Relaxed surfaces of Fe2Co3Ga (P-3m1)

Miller indices refer to the conventional cell with roughly a = 4.0 Å, c = 9.9 Å. A slab's termination, or an adsorbate's site, needn't be the most stable one. Unless it was free, the lattice is the bulk crystal's, which may come from another functional.

A (10-14) slab (36 Co, 24 Fe and 12 Ga atoms, net moment 124.3 μB), relaxed in r2SCAN:
72
Lattice="4.0106 0 0 0 17.0243 0 0 0 24.249" pbc="T T F"
Ga 2.005 2.838 6.982
Ga 2.005 8.509 6.993
Co 0 1.429 7.135
Co 0 4.241 7.135
Co 0 7.101 7.122
Fe 2.005 11.347 7.131
Fe 2.005 14.191 7.123
Co 0 15.578 7.122
Fe 2.005 0.043 7.173
Fe 2.005 5.656 7.183
Co 0 9.95 7.169
Co 0 12.775 7.17
Ga 0 0.01 9.134
Co 2.005 1.441 9.106
Fe 0 2.844 9.128
Co 2.005 4.251 9.099
Ga 0 5.677 9.124
Co 2.005 7.126 9.134
Fe 0 8.497 9.091
Co 2.005 9.947 9.133
Fe 0 11.348 9.096
Co 2.005 12.743 9.069
Fe 0 14.207 9.112
Co 2.005 15.588 9.074
Fe 2.005 0.014 11.125
Co 0 1.431 11.131
Ga 2.005 2.847 11.129
Fe 2.005 5.666 11.104
Fe 2.005 8.516 11.116
Co 0 9.911 11.08
Fe 2.005 11.367 11.13
Co 0 12.749 11.08
Ga 2.005 14.198 11.12
Co 0 15.615 11.123
Co 0 4.292 11.168
Co 0 7.123 11.159
Ga 0 0.009 13.129
Fe 0 2.84 13.119
Fe 0 5.691 13.133
Co 2.005 7.083 13.09
Fe 0 8.54 13.145
Co 2.005 9.914 13.081
Ga 0 11.36 13.12
Co 2.005 12.776 13.118
Fe 0 14.193 13.124
Co 2.005 15.617 13.126
Co 2.005 1.458 13.169
Co 2.005 4.296 13.169
Fe 2.005 -0.001 15.137
Co 0 4.26 15.116
Co 0 7.08 15.115
Ga 2.005 8.529 15.125
Fe 2.005 11.362 15.121
Co 0 12.766 15.143
Ga 2.005 14.197 15.115
Co 0 1.464 15.18
Fe 2.005 2.859 15.153
Fe 2.005 5.71 15.158
Co 0 9.956 15.15
Co 0 15.643 15.175
Fe 0 0.016 17.126
Co 2.005 1.432 17.079
Fe 0 2.86 17.118
Co 2.005 4.257 17.08
Co 2.005 7.106 17.127
Fe 0 8.551 17.066
Co 2.005 9.966 17.114
Co 2.005 12.778 17.114
Fe 0 14.164 17.076
Co 2.005 15.653 17.127
Ga 0 5.697 17.256
Ga 0 11.368 17.267

A (11-20) slab (36 Co, 24 Fe and 12 Ga atoms, net moment 124.1 μB), relaxed in r2SCAN:
72
Lattice="6.9466 0 0 0 9.8388 0 0 0 24.1666" pbc="T T F"
Ga 4.651 3.256 6.969
Ga 2.296 6.583 6.969
Fe 0 0 7.061
Co 4.646 0.773 7.131
Fe 2.308 1.652 7.121
Co 0.019 2.399 7.097
Co 2.342 4.111 7.076
Fe 0 4.919 7.145
Co 4.605 5.728 7.076
Co 6.928 7.44 7.097
Fe 4.638 8.187 7.121
Co 2.301 9.066 7.131
Fe 3.473 0 9.066
Co 1.156 0.78 9.076
Fe 5.788 1.659 9.064
Co 3.482 2.428 9.07
Ga 1.168 3.282 9.083
Co 5.786 4.099 9.058
Fe 3.473 4.919 9.065
Co 1.16 5.74 9.058
Ga 5.778 6.557 9.083
Co 3.465 7.411 9.07
Fe 1.158 8.18 9.064
Co 5.791 9.059 9.076
Fe 0 0 11.085
Co 4.632 0.775 11.082
Fe 2.32 1.662 11.081
Co 0.003 2.417 11.081
Ga 4.633 3.28 11.082
Co 2.317 4.102 11.083
Fe 0 4.919 11.081
Co 4.629 5.737 11.083
Ga 2.313 6.559 11.082
Co 6.944 7.422 11.081
Fe 4.627 8.177 11.081
Co 2.314 9.063 11.082
Fe 3.473 0 13.082
Co 1.159 0.775 13.085
Fe 5.793 1.662 13.086
Co 3.476 2.417 13.086
Ga 1.16 3.28 13.084
Co 5.791 4.102 13.083
Fe 3.473 4.919 13.086
Co 1.156 5.737 13.083
Ga 5.787 6.559 13.084
Co 3.471 7.422 13.086
Fe 1.153 8.177 13.086
Co 5.788 9.063 13.085
Fe 0 0 15.1
Co 4.629 0.78 15.091
Fe 2.315 1.659 15.102
Co 0.009 2.428 15.096
Ga 4.642 3.282 15.083
Co 2.313 4.099 15.108
Fe 0 4.919 15.101
Co 4.634 5.74 15.108
Ga 2.305 6.557 15.083
Co 6.938 7.411 15.096
Fe 4.632 8.18 15.102
Co 2.318 9.059 15.091
Co 1.172 0.773 17.036
Fe 5.781 1.652 17.046
Fe 3.473 4.919 17.021
Fe 1.165 8.187 17.046
Co 5.774 9.066 17.036
Fe 3.473 0 17.106
Co 3.492 2.399 17.069
Co 5.815 4.111 17.09
Co 1.131 5.728 17.09
Co 3.454 7.44 17.069
Ga 1.177 3.256 17.198
Ga 5.769 6.583 17.198

A (0001) slab (12 Co, 8 Fe and 4 Ga atoms, net moment 40.6 μB), relaxed in r2SCAN with the first 12 atoms held:
24
Lattice="4.0106 0 0 -2.0053 3.4733 0 0 0 32.9515" pbc="T T F"
Fe 2.005 1.158 11.965
Co 0 2.316 12.852
Fe 0 0 13.627
Co 2.005 1.158 14.403
Fe 0 2.316 15.29
Co 0 0 16.043
Ga 2.005 1.158 16.909
Co 0 2.316 17.728
Fe 0 0 18.547
Co 2.005 1.158 19.366
Ga 0 2.316 20.184
Co 0 0 21.051
Ga 2.005 1.158 7.152
Co 0 2.316 7.931
Fe 0 0 8.621
Co 2.005 1.158 9.562
Ga 0 2.316 10.353
Co 0 0 11.203
Fe 2.005 1.158 21.798
Co 0 2.316 22.687
Fe 0 0 23.484
Co 2.005 1.158 24.319
Fe 0 2.316 25.042
Co 0 0 25.791

A (10-13) slab (30 Co, 20 Fe and 10 Ga atoms, net moment 104.1 μB), relaxed in r2SCAN with the first 22 atoms held:
60
Lattice="4.0106 0 0 2.0053 14.331 0 0 0 25.832" pbc="T T F"
Co 2.005 1.973 10.846
Ga 4.011 0.569 11.046
Co 4.011 13.464 11.211
Fe 2.005 12.105 11.458
Co 4.011 10.654 11.608
Fe 2.005 9.28 11.839
Co 4.011 7.906 12.07
Fe 2.005 6.455 12.22
Co 4.011 5.097 12.468
Ga 2.005 3.66 12.633
Co 4.011 2.256 12.832
Fe 2.005 0.852 13.031
Co 2.005 13.779 13.231
Ga 4.011 12.375 13.43
Co 2.005 10.938 13.595
Fe 4.011 9.58 13.843
Co 2.005 8.129 13.993
Fe 4.011 6.755 14.224
Co 2.005 5.38 14.455
Fe 4.011 3.93 14.605
Co 2.005 2.571 14.852
Ga 4.011 1.135 15.017
Fe 2.005 14.316 7.206
Co 4.011 12.913 7.385
Fe 2.005 11.496 7.519
Co 4.011 10.142 7.747
Ga 2.005 8.685 7.751
Co 4.011 7.308 8.083
Fe 2.005 5.877 8.344
Ga 2.005 3.047 8.531
Co 4.011 4.457 8.506
Co 4.011 1.69 8.862
Fe 2.005 0.353 9.01
Co 2.005 13.175 9.236
Fe 4.011 11.795 9.465
Co 2.005 10.408 9.684
Fe 4.011 8.967 9.84
Co 2.005 7.618 10.069
Ga 4.011 6.183 10.257
Co 2.005 4.77 10.438
Fe 4.011 3.381 10.658
Co 4.011 14.049 15.23
Fe 2.005 12.668 15.427
Co 4.011 11.265 15.627
Ga 2.005 9.852 15.805
Co 4.011 8.414 15.989
Fe 2.005 7.067 16.217
Co 4.011 5.619 16.377
Fe 2.005 4.218 16.619
Fe 2.005 1.38 16.942
Co 4.011 2.831 16.894
Co 4.011 0.021 17.206
Ga 4.011 12.962 17.52
Co 2.005 11.547 17.582
Fe 4.011 10.143 17.718
Co 2.005 8.721 17.982
Co 2.005 5.918 18.317
Ga 4.011 7.362 18.302
Fe 4.011 4.562 18.496
Co 2.005 3.133 18.681

A (11-21) slab (36 Co, 24 Fe and 12 Ga atoms, net moment 125.6 μB), relaxed in r2SCAN with the first 26 atoms held:
72
Lattice="6.9466 0 0 3.4733 10.0411 0 0 0 25.7566" pbc="T T F"
Co 3.473 1.165 10.827
Ga 1.158 2.014 11
Co 5.789 2.817 11.163
Fe 3.473 3.619 11.327
Co 8.104 4.421 11.49
Ga 5.789 5.224 11.654
Co 3.473 6.072 11.827
Fe 8.104 6.81 11.977
Co 5.789 7.679 12.155
Fe 3.473 8.439 12.309
Co 8.104 9.199 12.464
Fe 2.316 0.027 12.641
Co 6.947 0.765 12.792
Ga 4.631 1.614 12.965
Co 2.316 2.416 13.128
Fe 6.947 3.218 13.292
Co 4.631 4.021 13.455
Ga 2.316 4.823 13.619
Co 6.947 5.672 13.792
Fe 4.631 6.41 13.942
Co 9.262 7.279 14.119
Fe 6.947 8.039 14.274
Co 4.631 8.799 14.429
Fe 9.262 9.668 14.606
Co 3.473 0.364 14.757
Ga 1.158 1.213 14.93
Ga 1.234 2.778 7.144
Co 5.937 3.706 7.33
Fe 3.479 4.417 7.499
Co 8.096 5.18 7.578
Ga 5.788 6.103 7.606
Co 3.458 6.858 7.922
Fe 8.116 7.604 8.096
Co 5.778 8.465 8.287
Fe 3.483 9.243 8.353
Co 8.125 9.952 8.582
Fe 2.304 0.81 8.712
Co 6.947 1.559 8.829
Ga 4.643 2.368 8.944
Co 2.356 3.214 9.213
Fe 6.958 4.022 9.403
Co 4.646 4.803 9.501
Ga 2.315 5.627 9.708
Co 6.943 6.465 9.86
Fe 4.634 7.209 9.997
Co 9.269 8.076 10.182
Fe 6.945 8.841 10.335
Co 4.628 9.605 10.485
Fe 5.786 0.428 10.659
Co 5.794 2.014 15.123
Fe 3.467 2.808 15.281
Co 8.107 3.619 15.444
Ga 5.778 4.426 15.576
Co 3.461 5.262 15.764
Fe 8.099 6.01 15.909
Co 5.776 6.872 16.069
Fe 3.463 7.647 16.248
Co 8.089 8.423 16.384
Fe 5.756 9.279 16.537
Co 3.48 10.017 16.779
Ga 4.68 0.848 16.99
Co 2.355 1.588 17.105
Fe 6.948 2.441 17.171
Co 4.598 3.259 17.395
Ga 2.278 4.025 17.654
Co 6.914 4.91 17.708
Fe 4.62 5.653 17.826
Co 2.265 6.517 17.993
Fe 6.909 7.249 18.156
Co 4.616 8.058 18.287
Fe 9.15 8.824 18.443
Co 6.747 9.591 18.565
